Relaxed structures from a DFT study of N at the coincidence interface of Ru(0001) with β-Si3N4(0001)

They can include metastable forms and reference structures, such as a clean host or a free molecule. Learned potentials proposed many of the starting structures, and made any amorphous part.

A periodic cell (N97Ru149Si72), relaxed in r2SCAN with the first 67 atoms held:
318
Lattice="13.5215 0 0 -6.7608 11.71 0 0 0 24.551" pbc="T T T"
Ru 2.24 0.791 0.638
Ru 4.955 5.45 0.638
Ru -3.128 5.488 0.618
Ru -0.438 5.472 0.638
Ru 6.314 7.772 0.618
Ru -3.189 10.163 0.618
Ru 4.944 0.763 0.735
Ru -0.457 0.888 0.662
Ru -1.814 3.144 0.735
Ru 6.22 3.066 0.662
Ru 9.002 3.11 0.68
Ru 7.588 5.405 0.707
Ru -1.715 7.775 0.707
Ru 0.995 7.759 0.662
Ru 3.627 7.806 0.735
Ru -0.434 10.147 0.68
Ru -5.877 10.243 0.707
Ru 4.95 10.166 0.68
Ru 7.614 0.785 0.839
Ru 10.392 0.82 0.839
Ru 3.578 3.05 0.823
Ru 0.849 3.183 0.823
Ru 2.329 5.48 0.823
Ru -4.508 7.808 0.788
Ru 2.273 10.108 0.839
N 11.282 1.07 21.818
N 2.063 1.39 21.819
N 6.953 1.432 21.818
N 4.525 4.998 21.819
N 0.169 5.326 21.819
N 8.827 5.316 21.804
N -2.257 8.893 21.804
N 2.044 9.211 21.818
N 6.948 9.215 21.804
Si 9.543 3.704 21.879
Si -1.563 5.524 21.944
Si 5.563 6.399 21.944
Si 5.194 9.401 21.879
Si -1.219 10.318 21.879
Si -4.003 11.5 21.944
N 4.497 0.027 22.009
Si 5.221 1.648 21.953
Si -1.186 2.462 21.953
N -2.228 3.9 22.009
Si 2.723 7.603 21.953
N 4.488 7.787 22.009
N 9.013 0.001 23.216
Si 10.805 0.17 23.215
Si 7.971 1.469 23.215
N 8.974 2.833 23.203
N 2.252 3.904 23.213
Si 8.375 6.158 23.232
N -4.508 7.808 23.184
Si -2.761 8.08 23.232
Si 7.904 9.185 23.232
Si 1.502 10.075 23.215
N -0.181 10.261 23.203
N 4.724 10.329 23.203
Si 1.597 2.174 23.281
Si 4.079 4.202 23.281
Si 1.082 5.337 23.281
N -0.166 2.264 23.372
N 4.882 2.631 23.372
N -2.109 6.414 23.38
N 6.606 6.427 23.38
N 2.041 6.818 23.372
N -4.501 10.583 23.38
Ru 10.333 3.919 2.741
Ru 4.978 8.6 2.737
Ru -1.812 10.897 2.736
Ru 0.907 1.541 2.778
Ru 3.588 1.506 2.807
Ru 6.282 1.571 2.79
Ru 11.728 1.577 2.789
Ru -0.5 3.938 2.808
Ru 2.246 3.904 2.822
Ru 4.961 3.925 2.781
Ru 7.643 3.889 2.761
Ru -1.837 6.233 2.847
Ru 0.868 6.243 2.78
Ru 8.999 6.202 2.76
Ru 3.65 6.263 2.807
Ru -3.127 8.605 2.759
Ru -0.44 8.585 2.766
Ru 2.253 8.564 2.789
Ru 7.618 8.609 2.76
Ru -4.496 10.913 2.847
Ru 6.293 10.945 2.764
Ru 8.987 1.582 2.865
Ru 6.304 6.268 2.855
Ru 0.886 10.899 2.862
Ru 3.627 10.937 2.864
Ru 2.232 0.775 4.909
Ru 4.944 0.767 4.935
Ru 7.629 0.774 4.93
Ru 10.354 0.79 4.935
Ru 13.05 0.779 4.922
Ru 0.868 3.112 4.926
Ru 3.599 3.108 4.929
Ru 6.291 3.116 4.944
Ru 8.998 3.139 4.93
Ru 11.687 3.12 4.938
Ru -0.473 5.464 4.915
Ru 2.233 5.477 4.928
Ru 4.946 5.46 4.913
Ru 7.643 5.454 4.915
Ru 10.333 5.451 4.923
Ru -1.82 7.812 4.912
Ru 0.885 7.801 4.93
Ru 6.284 7.812 4.926
Ru 8.992 7.798 4.931
Ru -3.162 10.138 4.926
Ru -0.487 10.135 4.925
Ru 2.246 10.129 4.933
Ru 4.957 10.131 4.928
Ru 7.635 10.143 4.907
Ru 3.59 7.807 4.952
Ru 2.223 3.9 7.047
Ru 11.711 1.541 7.085
Ru 0.874 1.56 7.093
Ru 3.581 1.573 7.091
Ru 6.287 1.574 7.094
Ru 8.997 1.552 7.084
Ru -0.464 3.884 7.099
Ru 4.924 3.903 7.096
Ru 7.643 3.909 7.074
Ru 10.348 3.886 7.085
Ru -1.84 6.247 7.087
Ru 0.875 6.238 7.094
Ru 3.566 6.228 7.098
Ru 6.284 6.234 7.105
Ru 8.972 6.247 7.071
Ru -3.195 8.578 7.051
Ru -0.482 8.587 7.07
Ru 2.208 8.57 7.098
Ru 4.923 8.582 7.083
Ru 7.638 8.563 7.06
Ru -4.537 10.92 7.08
Ru -1.823 10.931 7.068
Ru 0.873 10.92 7.082
Ru 3.575 10.917 7.089
Ru 6.278 10.923 7.063
Ru 7.589 10.091 9.144
Ru 2.222 0.791 9.168
Ru 4.93 0.836 9.205
Ru 7.638 0.775 9.192
Ru 10.343 0.752 9.223
Ru 3.588 3.129 9.248
Ru 6.278 3.146 9.229
Ru 8.997 3.103 9.191
Ru 11.74 3.068 9.219
Ru -0.481 5.456 9.175
Ru 4.945 5.468 9.19
Ru 7.609 5.489 9.22
Ru 10.286 5.468 9.168
Ru 3.502 7.747 9.213
Ru 0.819 7.796 9.248
Ru 6.279 7.758 9.171
Ru -1.865 7.852 9.155
Ru -3.196 10.127 9.152
Ru -0.472 10.147 9.215
Ru 2.206 10.125 9.216
Ru 4.926 10.163 9.199
Ru 13.063 0.737 9.252
Ru 0.869 3.078 9.261
Ru 2.183 5.47 9.261
Ru 8.943 7.776 9.256
Ru -1.918 6.273 11.124
Ru -4.558 10.852 11.12
Ru 8.985 1.548 11.236
Ru 10.447 3.903 11.224
Ru 4.835 8.493 11.185
Ru -1.915 11.021 11.209
Ru 11.687 1.4 11.297
Ru 6.398 1.619 11.271
Ru -0.393 3.87 11.348
Ru 2.217 3.896 11.26
Ru 7.682 3.875 11.255
Ru 4.955 3.953 11.31
Ru 0.797 6.203 11.344
Ru -3.132 8.646 11.309
Ru -0.597 8.559 11.343
Ru 2.107 8.632 11.298
Ru 7.541 8.553 11.345
Ru 6.368 10.844 11.337
Ru 3.542 10.863 11.26
Ru 0.909 10.973 11.27
Ru 0.955 1.499 11.373
Ru 3.573 1.682 11.373
Ru 8.864 6.15 11.442
Ru 3.5 6.162 11.365
N 7.082 6.819 12.059
N 4.736 5.09 13.123
N 2.151 1.399 13.21
N 0.194 5.323 13.223
Si 5.839 6.464 13.243
N -2.094 8.771 13.205
N 7.028 9.46 13.238
N 11.389 1.206 13.342
N 6.868 1.363 13.312
Si 5.156 1.539 13.322
Si -1.134 2.591 13.331
Si 9.453 3.703 13.347
N 8.746 5.244 13.329
Si -1.54 5.592 13.281
Si 2.964 7.536 13.322
N 4.746 7.87 13.285
N 2.253 9.106 13.327
Si 5.323 9.558 13.302
Si -1.091 10.175 13.292
Si -4.01 11.453 13.273
N 11.219 3.963 13.355
N -2.214 11.559 13.35
N 2.355 3.943 14.443
Si 4.111 4.168 14.545
N 2.301 11.705 14.544
Si 10.809 0.259 14.631
Si 7.965 1.38 14.624
Si 1.652 2.326 14.605
Si 1.266 5.321 14.6
N -4.461 7.833 14.571
Si -2.704 7.985 14.626
Si 8.03 9.272 14.637
Si 1.655 10.058 14.621
N -0.098 2.543 14.729
N 4.736 2.519 14.695
N 9.001 2.804 14.732
Si 8.356 6.218 14.685
N -2.007 6.399 14.741
N 2.344 6.707 14.721
N -0.105 10.221 14.698
N 4.764 10.359 14.711
N -4.468 10.667 14.745
N 6.632 6.413 14.77
N 4.564 0.018 16.096
N 11.319 1.061 16.115
N 7.014 1.429 16.108
N 2.085 1.458 16.091
Si 5.267 1.641 16.126
Si -1.152 2.48 16.138
Si 9.547 3.709 16.135
N -2.208 3.899 16.11
N 4.572 4.955 16.065
N 8.836 5.332 16.128
N 0.28 5.352 16.079
Si -1.488 5.517 16.135
Si 5.588 6.4 16.141
Si 2.792 7.623 16.143
N 4.546 7.827 16.103
N -2.204 8.857 16.082
N 2.079 9.232 16.117
N 7.022 9.265 16.089
Si 5.263 9.446 16.117
Si -1.158 10.284 16.106
Si -3.957 11.548 16.14
N 9.047 0.006 17.526
Si 10.805 0.201 17.536
Si 7.999 1.429 17.538
Si 1.578 2.301 17.534
N 2.291 3.917 17.499
Si 4.048 4.106 17.509
Si 1.246 5.342 17.53
Si 8.329 6.199 17.548
N -4.476 7.817 17.518
Si -2.716 8.002 17.518
Si 8.006 9.249 17.527
Si 1.573 10.097 17.537
N -0.182 2.466 17.585
N 4.777 2.497 17.564
N 9.03 2.868 17.565
N -1.977 6.39 17.569
N 6.565 6.373 17.587
N 2.276 6.776 17.578
N -0.19 10.27 17.552
N 4.773 10.299 17.552
N -4.487 10.694 17.571
N 4.525 0.011 19.021
N 11.309 1.041 18.982
N 2.042 1.434 18.982
N 7.001 1.456 18.975
Si 5.241 1.629 19.016
Si -1.185 2.481 19.024
Si 9.534 3.719 18.998
N -2.229 3.91 19.027
N 4.54 4.945 18.969
N 8.798 5.33 18.983
N 0.246 5.354 18.972
Si -1.515 5.526 19.017
Si 5.567 6.385 19.021
Si 2.767 7.621 19.028
N 4.526 7.81 19.028
N -2.219 8.848 18.963
N 2.031 9.229 18.983
N 7.005 9.263 18.962
Si 5.241 9.427 18.988
Si -1.193 10.292 18.984
Si -3.991 11.532 19.022
N 9.023 0.003 20.438
Si 10.786 0.184 20.404
Si 7.984 1.439 20.409
Si 1.549 2.291 20.417
N 9.028 2.867 20.422
N 2.263 3.909 20.436
Si 4.022 4.099 20.407
Si 1.217 5.334 20.417
Si 8.304 6.2 20.403
N -4.499 7.812 20.418
Si -2.742 7.996 20.391
Si 7.985 9.239 20.399
Si 1.536 10.097 20.408
N -0.223 10.285 20.421
N 4.743 10.277 20.417
N -0.206 2.466 20.474
N 4.748 2.49 20.463
N -2.017 6.385 20.461
N 6.548 6.377 20.471
N 2.249 6.766 20.468
N -4.502 10.671 20.463

A slab (N97Ru150Si72), relaxed in r2SCAN with the first 67 atoms held:
319
Lattice="13.5215 0 0 -6.7608 11.71 0 0 0 35.77" pbc="T T F"
N 11.282 1.07 15.294
N 2.063 1.39 15.295
N 6.953 1.432 15.294
N 4.525 4.998 15.295
N 0.169 5.326 15.295
N 8.827 5.316 15.28
N -2.257 8.893 15.28
N 2.044 9.211 15.294
N 6.948 9.215 15.28
Si 5.221 1.648 15.429
Si -1.186 2.462 15.429
Si 9.543 3.704 15.356
Si -1.563 5.524 15.421
Si 5.563 6.399 15.421
Si 2.723 7.604 15.429
Si 5.194 9.401 15.356
Si -1.219 10.318 15.356
Si -4.003 11.5 15.421
N 4.496 0.027 15.486
N -2.228 3.9 15.486
N 4.488 7.787 15.486
N 9.013 0.001 16.692
Si 10.805 0.17 16.692
Si 7.971 1.469 16.692
N 8.974 2.833 16.679
N 2.252 3.904 16.69
Si 8.375 6.158 16.708
N -4.508 7.808 16.66
Si -2.761 8.08 16.708
Si 7.904 9.185 16.708
Si 1.502 10.075 16.692
N -0.181 10.261 16.679
N 4.724 10.329 16.679
Si 1.597 2.174 16.758
N -0.166 2.264 16.848
N 4.882 2.631 16.848
Si 4.079 4.202 16.758
Si 1.082 5.337 16.758
N 2.041 6.818 16.848
N -2.109 6.414 16.856
N 6.606 6.427 16.856
N -4.501 10.583 16.856
Ru -3.128 5.488 18.645
Ru 6.313 7.772 18.645
Ru -3.189 10.163 18.645
Ru 2.24 0.791 18.666
Ru -0.457 0.888 18.69
Ru 6.22 3.066 18.69
Ru 9.002 3.11 18.708
Ru 4.955 5.45 18.666
Ru 7.588 5.405 18.734
Ru -0.438 5.472 18.666
Ru -1.716 7.775 18.734
Ru 0.995 7.76 18.69
Ru -0.434 10.147 18.708
Ru -5.877 10.243 18.734
Ru 4.95 10.166 18.708
Ru 4.944 0.763 18.763
Ru 3.578 3.05 18.85
Ru -1.814 3.144 18.763
Ru 0.849 3.183 18.85
Ru 2.329 5.48 18.85
Ru -4.508 7.808 18.815
Ru 3.627 7.806 18.763
Ru 7.614 0.785 18.866
Ru 10.392 0.82 18.866
Ru 2.272 10.108 18.866
N 4.504 0.002 6.498
N -2.253 3.906 6.498
N 4.506 7.806 6.498
N 11.256 1.064 6.698
N 2.05 1.436 6.705
N 6.972 1.413 6.698
N 4.492 4.963 6.705
N 0.216 5.315 6.705
N 8.81 5.338 6.692
N -2.268 8.867 6.693
N 2.051 9.238 6.698
N 6.976 9.219 6.692
Si 2.809 0.046 6.943
Si 5.39 1.449 6.944
Si 12.079 2.415 6.944
Si 9.57 3.949 6.932
Si -1.367 5.352 6.943
Si 5.316 6.315 6.943
Si 2.81 7.849 6.944
Si 5.393 9.256 6.932
Si -1.444 10.219 6.932
Si 10.762 0.187 8.048
Si 7.977 1.423 8.048
Si 8.298 6.202 8.044
Si -2.76 7.992 8.044
Si 7.98 9.23 8.044
Si 1.539 10.103 8.048
N 9.013 0.001 8.075
Si 1.538 2.298 8.056
N 9.059 2.851 8.139
N 2.252 3.905 8.085
Si 4.001 4.089 8.056
Si 1.219 5.326 8.056
N -2.063 6.343 8.15
N 6.522 6.423 8.15
N -4.508 7.808 8.069
N 4.697 10.246 8.138
N -0.239 10.326 8.139
N -4.462 10.658 8.15
N 4.696 2.439 8.153
N -0.238 2.521 8.153
N 2.3 6.753 8.153
N 4.505 0.001 9.552
N 11.294 1.003 9.567
N 1.978 1.429 9.575
N 7.005 1.476 9.567
Si 5.248 1.623 9.622
Si -1.221 2.451 9.622
Si 9.491 3.737 9.605
N -2.255 3.905 9.552
N 4.533 4.905 9.575
N 8.739 5.332 9.561
N 0.246 5.38 9.575
Si -1.512 5.526 9.62
Si 5.539 6.354 9.62
Si 2.731 7.639 9.622
N 4.507 7.807 9.552
N -2.228 8.808 9.561
N 1.98 9.235 9.567
N 7.007 9.283 9.561
Si 5.249 9.43 9.605
Si -1.222 10.257 9.605
Si -4.031 11.544 9.62
N 9.013 0.001 11.017
Si 10.769 0.186 11.004
Si 7.976 1.429 11.004
Si 1.534 2.293 11.012
N -0.229 2.47 11.048
N 4.736 2.473 11.048
N 9.012 2.868 11.026
N 2.252 3.905 11.023
Si 4.007 4.088 11.012
Si 1.216 5.333 11.012
Si 8.294 6.198 10.997
N -2.024 6.376 11.045
N 6.531 6.372 11.045
N 2.251 6.771 11.048
N -4.508 7.808 11.003
Si -2.754 7.99 10.997
Si 7.979 9.236 10.997
Si 1.534 10.099 11.004
N -0.229 10.277 11.026
N 4.736 10.279 11.026
N -4.511 10.675 11.045
N 11.289 1.031 12.449
N 6.984 1.457 12.449
N 8.771 5.327 12.439
N -2.239 8.838 12.439
N 2.007 9.226 12.449
N 6.986 9.258 12.439
N 4.503 0.003 12.496
N 2.009 1.422 12.457
Si 5.223 1.619 12.5
Si -1.212 2.475 12.5
Si 9.512 3.72 12.466
N -2.252 3.906 12.496
N 4.524 4.935 12.457
N 0.224 5.357 12.457
Si -1.535 5.52 12.496
Si 5.546 6.377 12.496
Si 2.747 7.62 12.5
N 4.506 7.804 12.496
Si 5.224 9.419 12.466
Si -1.218 10.284 12.466
Si -4.014 11.527 12.496
N 9.013 0.001 13.916
Si 10.776 0.182 13.881
Si 7.975 1.437 13.881
Si 1.538 2.287 13.894
N -0.219 2.464 13.942
N 4.736 2.485 13.942
N 9.019 2.868 13.893
N 2.252 3.905 13.922
Si 4.011 4.094 13.894
Si 1.209 5.333 13.894
Si 8.296 6.196 13.872
N -2.031 6.381 13.939
N 6.539 6.376 13.939
N 2.241 6.765 13.943
N -4.508 7.808 13.895
Si -2.753 7.993 13.872
Si 7.975 9.235 13.872
Si 1.528 10.094 13.882
N -0.233 10.283 13.893
N 4.732 10.273 13.893
N -4.511 10.667 13.939
Ru 0.914 1.539 20.807
Ru 3.591 1.502 20.83
Ru 6.286 1.566 20.813
Ru 11.734 1.576 20.816
Ru -0.495 3.941 20.829
Ru 4.967 3.924 20.808
Ru 7.648 3.886 20.795
Ru 10.34 3.919 20.768
Ru 0.873 6.242 20.807
Ru 9.009 6.203 20.79
Ru 3.66 6.261 20.828
Ru -3.118 8.603 20.789
Ru -0.434 8.582 20.8
Ru 2.26 8.562 20.815
Ru 4.984 8.6 20.769
Ru 7.628 8.61 20.791
Ru -1.809 10.898 20.773
Ru 6.304 10.945 20.793
Ru 8.99 1.579 20.89
Ru 2.251 3.902 20.853
Ru -1.828 6.235 20.872
Ru 6.312 6.27 20.87
Ru -4.489 10.911 20.872
Ru 0.897 10.899 20.894
Ru 3.633 10.937 20.891
Ru 2.248 0.773 22.945
Ru 3.615 3.111 22.948
Ru -0.457 5.472 22.945
Ru 2.255 5.482 22.947
Ru 4.962 5.464 22.944
Ru 7.666 5.461 22.939
Ru 10.35 5.459 22.945
Ru -1.801 7.808 22.946
Ru 6.312 7.826 22.946
Ru -0.47 10.138 22.943
Ru 7.655 10.152 22.94
Ru 4.959 0.765 22.969
Ru 7.646 0.777 22.964
Ru 10.369 0.796 22.96
Ru 13.065 0.785 22.956
Ru 0.883 3.118 22.95
Ru 6.307 3.119 22.952
Ru 9.014 3.144 22.954
Ru 11.701 3.128 22.966
Ru 0.904 7.806 22.959
Ru 3.617 7.819 22.963
Ru 9.012 7.806 22.957
Ru -3.146 10.143 22.952
Ru 2.268 10.142 22.964
Ru 4.977 10.143 22.954
Ru 0.903 1.562 25.113
Ru 3.604 1.557 25.114
Ru 6.305 1.561 25.098
Ru 9.008 1.558 25.119
Ru 11.722 1.561 25.118
Ru -0.451 3.904 25.111
Ru 2.251 3.901 25.087
Ru 4.953 3.902 25.107
Ru 7.659 3.903 25.103
Ru 10.364 3.905 25.111
Ru -1.807 6.248 25.12
Ru 0.9 6.244 25.116
Ru 3.605 6.241 25.107
Ru 6.311 6.247 25.107
Ru 9.012 6.243 25.1
Ru -3.154 8.584 25.086
Ru -0.453 8.581 25.11
Ru 2.251 8.579 25.098
Ru 4.96 8.588 25.109
Ru 7.662 8.588 25.099
Ru -4.503 10.922 25.122
Ru -1.808 10.925 25.115
Ru 0.904 10.927 25.119
Ru 3.601 10.926 25.121
Ru 6.312 10.93 25.109
Ru 2.252 0.778 27.236
Ru 10.365 0.778 27.239
Ru 0.901 3.121 27.244
Ru 3.601 3.12 27.24
Ru 6.307 3.128 27.242
Ru 9.013 3.122 27.24
Ru -0.452 5.461 27.236
Ru 2.251 5.46 27.239
Ru 4.959 5.464 27.23
Ru 7.66 5.465 27.233
Ru 10.364 5.462 27.241
Ru 3.612 7.801 27.245
Ru 6.311 7.803 27.236
Ru 9.008 7.8 27.247
Ru -0.454 10.143 27.193
Ru 4.958 10.148 27.241
Ru 7.661 10.144 27.239
Ru -0.449 0.777 27.253
Ru 4.954 0.773 27.267
Ru 7.66 0.775 27.257
Ru 11.714 3.122 27.255
Ru -1.802 7.805 27.255
Ru 0.894 7.803 27.264
Ru -3.154 10.146 27.26
Ru 2.251 10.147 27.256
Ru 0.894 1.566 29.291
Ru 3.608 1.558 29.298
Ru 6.307 1.648 29.283
Ru 9.007 1.558 29.298
Ru 11.722 1.56 29.29
Ru -0.454 3.893 29.289
Ru 2.252 3.902 29.281
Ru 4.953 3.896 29.284
Ru 7.661 3.898 29.283
Ru 10.364 3.904 29.288
Ru -1.805 6.243 29.304
Ru 0.906 6.244 29.298
Ru 3.603 6.243 29.285
Ru 6.307 6.243 29.291
Ru 9.015 6.242 29.287
Ru -3.229 8.542 29.284
Ru 2.325 8.54 29.282
Ru 4.955 8.587 29.286
Ru 7.665 8.586 29.288
Ru -4.509 10.925 29.303
Ru 3.602 10.924 29.299
Ru 6.309 10.924 29.288
Ru -0.455 8.496 29.355
Ru -1.883 10.97 29.355
Ru 0.978 10.97 29.353
N -0.453 10.146 30.319

A slab (N97Ru150Si72), relaxed in r2SCAN with the first 67 atoms held:
319
Lattice="13.5215 0 0 -6.7608 11.71 0 0 0 35.77" pbc="T T F"
N 11.282 1.07 15.294
N 2.063 1.39 15.295
N 6.953 1.432 15.294
N 4.525 4.998 15.295
N 0.169 5.326 15.295
N 8.827 5.316 15.28
N -2.257 8.893 15.28
N 2.044 9.211 15.294
N 6.948 9.215 15.28
Si 5.221 1.648 15.429
Si -1.186 2.462 15.429
Si 9.543 3.704 15.356
Si -1.563 5.524 15.421
Si 5.563 6.399 15.421
Si 2.723 7.604 15.429
Si 5.194 9.401 15.356
Si -1.219 10.318 15.356
Si -4.003 11.5 15.421
N 4.496 0.027 15.486
N -2.228 3.9 15.486
N 4.488 7.787 15.486
N 9.013 0.001 16.692
Si 10.805 0.17 16.692
Si 7.971 1.469 16.692
N 8.974 2.833 16.679
N 2.252 3.904 16.69
Si 8.375 6.158 16.708
N -4.508 7.808 16.66
Si -2.761 8.08 16.708
Si 7.904 9.185 16.708
Si 1.502 10.075 16.692
N -0.181 10.261 16.679
N 4.724 10.329 16.679
Si 1.597 2.174 16.758
N -0.166 2.264 16.848
N 4.882 2.631 16.848
Si 4.079 4.202 16.758
Si 1.082 5.337 16.758
N 2.041 6.818 16.848
N -2.109 6.414 16.856
N 6.606 6.427 16.856
N -4.501 10.583 16.856
Ru -3.128 5.488 18.645
Ru 6.313 7.772 18.645
Ru -3.189 10.163 18.645
Ru 2.24 0.791 18.666
Ru -0.457 0.888 18.69
Ru 6.22 3.066 18.69
Ru 9.002 3.11 18.708
Ru 4.955 5.45 18.666
Ru 7.588 5.405 18.734
Ru -0.438 5.472 18.666
Ru -1.716 7.775 18.734
Ru 0.995 7.76 18.69
Ru -0.434 10.147 18.708
Ru -5.877 10.243 18.734
Ru 4.95 10.166 18.708
Ru 4.944 0.763 18.763
Ru 3.578 3.05 18.85
Ru -1.814 3.144 18.763
Ru 0.849 3.183 18.85
Ru 2.329 5.48 18.85
Ru -4.508 7.808 18.815
Ru 3.627 7.806 18.763
Ru 7.614 0.785 18.866
Ru 10.392 0.82 18.866
Ru 2.272 10.108 18.866
N 4.504 0.002 6.498
N -2.253 3.906 6.498
N 4.506 7.806 6.498
N 11.256 1.063 6.698
N 2.05 1.436 6.705
N 6.972 1.412 6.698
N 4.492 4.963 6.705
N 0.216 5.314 6.705
N 8.81 5.338 6.693
N -2.268 8.867 6.693
N 2.051 9.238 6.698
N 6.976 9.219 6.693
Si 2.809 0.046 6.943
Si 5.39 1.449 6.944
Si 12.079 2.415 6.944
Si 9.57 3.949 6.932
Si -1.367 5.352 6.943
Si 5.316 6.315 6.943
Si 2.81 7.849 6.944
Si 5.393 9.256 6.932
Si -1.444 10.219 6.932
Si 10.762 0.187 8.048
Si 7.978 1.423 8.048
Si 8.298 6.202 8.044
Si -2.76 7.992 8.044
Si 7.98 9.23 8.044
Si 1.539 10.103 8.048
N 9.013 0.001 8.076
Si 1.538 2.298 8.056
N 9.059 2.851 8.139
N 2.252 3.905 8.085
Si 4.001 4.089 8.056
Si 1.219 5.326 8.056
N -2.063 6.343 8.15
N 6.522 6.423 8.15
N -4.508 7.808 8.069
N 4.697 10.246 8.139
N -0.239 10.326 8.139
N -4.462 10.658 8.15
N 4.696 2.439 8.153
N -0.238 2.521 8.153
N 2.3 6.753 8.153
N 4.505 0.001 9.552
N 11.294 1.003 9.567
N 1.978 1.429 9.575
N 7.005 1.476 9.567
Si 5.248 1.623 9.622
Si -1.221 2.451 9.622
Si 9.491 3.737 9.605
N -2.255 3.905 9.552
N 4.533 4.905 9.575
N 8.739 5.333 9.561
N 0.246 5.38 9.575
Si -1.512 5.526 9.62
Si 5.539 6.354 9.62
Si 2.731 7.639 9.622
N 4.507 7.807 9.552
N -2.228 8.808 9.561
N 1.98 9.235 9.567
N 7.007 9.283 9.561
Si 5.249 9.43 9.605
Si -1.222 10.257 9.605
Si -4.031 11.544 9.62
N 9.013 0.001 11.018
Si 10.769 0.186 11.004
Si 7.976 1.429 11.004
Si 1.534 2.293 11.012
N -0.229 2.47 11.049
N 4.736 2.473 11.049
N 9.012 2.868 11.026
N 2.252 3.905 11.024
Si 4.007 4.088 11.012
Si 1.216 5.333 11.012
Si 8.294 6.198 10.997
N -2.024 6.376 11.045
N 6.531 6.372 11.045
N 2.251 6.771 11.049
N -4.508 7.808 11.004
Si -2.754 7.99 10.997
Si 7.979 9.236 10.997
Si 1.534 10.099 11.004
N -0.229 10.277 11.026
N 4.736 10.279 11.026
N -4.511 10.675 11.045
N 11.289 1.031 12.449
N 6.984 1.457 12.449
N 8.771 5.327 12.439
N -2.239 8.838 12.439
N 2.007 9.226 12.449
N 6.986 9.258 12.439
N 4.503 0.003 12.496
N 2.009 1.422 12.457
Si 5.223 1.619 12.5
Si -1.212 2.475 12.5
Si 9.512 3.72 12.466
N -2.252 3.906 12.496
N 4.524 4.935 12.457
N 0.224 5.357 12.457
Si -1.535 5.52 12.496
Si 5.546 6.377 12.496
Si 2.747 7.62 12.5
N 4.506 7.804 12.496
Si 5.224 9.419 12.466
Si -1.218 10.284 12.466
Si -4.014 11.527 12.496
N 9.013 0.001 13.916
Si 10.776 0.182 13.881
Si 7.975 1.437 13.882
Si 1.538 2.287 13.894
N -0.219 2.464 13.943
N 4.736 2.485 13.943
N 9.019 2.868 13.893
N 2.252 3.905 13.922
Si 4.011 4.094 13.894
Si 1.209 5.333 13.894
Si 8.296 6.196 13.872
N -2.031 6.381 13.939
N 6.539 6.376 13.939
N 2.241 6.765 13.943
N -4.508 7.808 13.895
Si -2.753 7.993 13.872
Si 7.975 9.235 13.872
Si 1.528 10.094 13.882
N -0.233 10.283 13.893
N 4.732 10.273 13.893
N -4.511 10.667 13.939
Ru 0.913 1.538 20.806
Ru 3.591 1.502 20.827
Ru 6.286 1.565 20.814
Ru 11.733 1.575 20.817
Ru -0.494 3.941 20.831
Ru 4.968 3.925 20.808
Ru 7.65 3.888 20.794
Ru 10.34 3.918 20.77
Ru 0.874 6.241 20.809
Ru 9.008 6.203 20.793
Ru 3.659 6.261 20.83
Ru -3.117 8.601 20.789
Ru -0.434 8.582 20.794
Ru 2.258 8.561 20.818
Ru 4.985 8.6 20.767
Ru 7.627 8.608 20.791
Ru -1.806 10.896 20.766
Ru 6.303 10.946 20.795
Ru 8.992 1.581 20.888
Ru 2.251 3.902 20.853
Ru -1.827 6.235 20.875
Ru 6.314 6.27 20.873
Ru -4.489 10.911 20.869
Ru 0.894 10.897 20.887
Ru 3.635 10.938 20.889
Ru 2.248 0.772 22.942
Ru 3.618 3.111 22.946
Ru -0.46 5.468 22.949
Ru 4.964 5.465 22.943
Ru 7.666 5.463 22.945
Ru -1.802 7.809 22.942
Ru 6.311 7.824 22.947
Ru -3.145 10.14 22.944
Ru 7.656 10.148 22.939
Ru 4.962 0.764 22.962
Ru 7.646 0.775 22.956
Ru 10.371 0.796 22.963
Ru 13.063 0.784 22.959
Ru 0.88 3.118 22.951
Ru 6.306 3.118 22.951
Ru 9.015 3.145 22.956
Ru 11.702 3.132 22.972
Ru 2.256 5.483 22.954
Ru 10.352 5.457 22.952
Ru 0.907 7.807 22.959
Ru 3.616 7.819 22.964
Ru 9.013 7.805 22.965
Ru -0.47 10.138 22.952
Ru 2.265 10.14 22.956
Ru 4.976 10.14 22.953
Ru 0.902 1.557 25.103
Ru 3.602 1.558 25.104
Ru 6.306 1.561 25.109
Ru 9.012 1.557 25.106
Ru 11.721 1.563 25.126
Ru -0.452 3.904 25.131
Ru 2.254 3.903 25.078
Ru 4.954 3.901 25.107
Ru 7.657 3.905 25.098
Ru 10.363 3.906 25.133
Ru -1.807 6.243 25.134
Ru 0.896 6.238 25.119
Ru 3.605 6.239 25.11
Ru 6.311 6.245 25.114
Ru 9.014 6.239 25.111
Ru -3.158 8.583 25.092
Ru -0.449 8.582 25.097
Ru 2.25 8.579 25.114
Ru 4.961 8.587 25.109
Ru 7.662 8.586 25.103
Ru -4.507 10.923 25.111
Ru -1.806 10.922 25.107
Ru 0.9 10.925 25.111
Ru 3.606 10.927 25.115
Ru 6.311 10.928 25.109
Ru -0.445 0.775 27.246
Ru 2.252 0.774 27.233
Ru 4.955 0.777 27.246
Ru 7.661 0.774 27.237
Ru 10.36 0.774 27.239
Ru 0.909 3.114 27.225
Ru 3.603 3.118 27.237
Ru 6.307 3.12 27.244
Ru 9.004 3.115 27.225
Ru -0.456 5.459 27.246
Ru 2.255 5.457 27.239
Ru 4.956 5.457 27.233
Ru 7.658 5.458 27.238
Ru -1.806 7.814 27.222
Ru 0.898 7.804 27.248
Ru 3.607 7.802 27.248
Ru 6.31 7.803 27.239
Ru -3.159 10.142 27.237
Ru -0.45 10.142 27.236
Ru 2.25 10.145 27.238
Ru 4.958 10.144 27.238
Ru 7.663 10.143 27.236
Ru 11.716 3.122 27.265
Ru 10.366 5.462 27.252
Ru -4.508 7.806 27.251
Ru 11.718 1.473 29.295
Ru 0.893 1.563 29.284
Ru 3.611 1.552 29.282
Ru 6.303 1.554 29.282
Ru 9.021 1.56 29.283
Ru 2.247 3.904 29.274
Ru 4.953 3.893 29.288
Ru 7.668 3.904 29.28
Ru 3.595 6.241 29.288
Ru 6.316 6.241 29.294
Ru 0.971 6.277 29.295
Ru 8.943 6.276 29.295
Ru -3.161 8.578 29.285
Ru -0.45 8.576 29.282
Ru 2.247 8.574 29.287
Ru 4.959 8.582 29.283
Ru 7.664 8.575 29.29
Ru -4.506 10.921 29.293
Ru -1.806 10.93 29.28
Ru 0.897 10.921 29.288
Ru 3.609 10.93 29.287
Ru 6.304 10.927 29.286
Ru -0.359 3.832 29.407
Ru 10.269 3.842 29.406
Ru -1.806 6.356 29.416
N -1.8 4.689 30.32
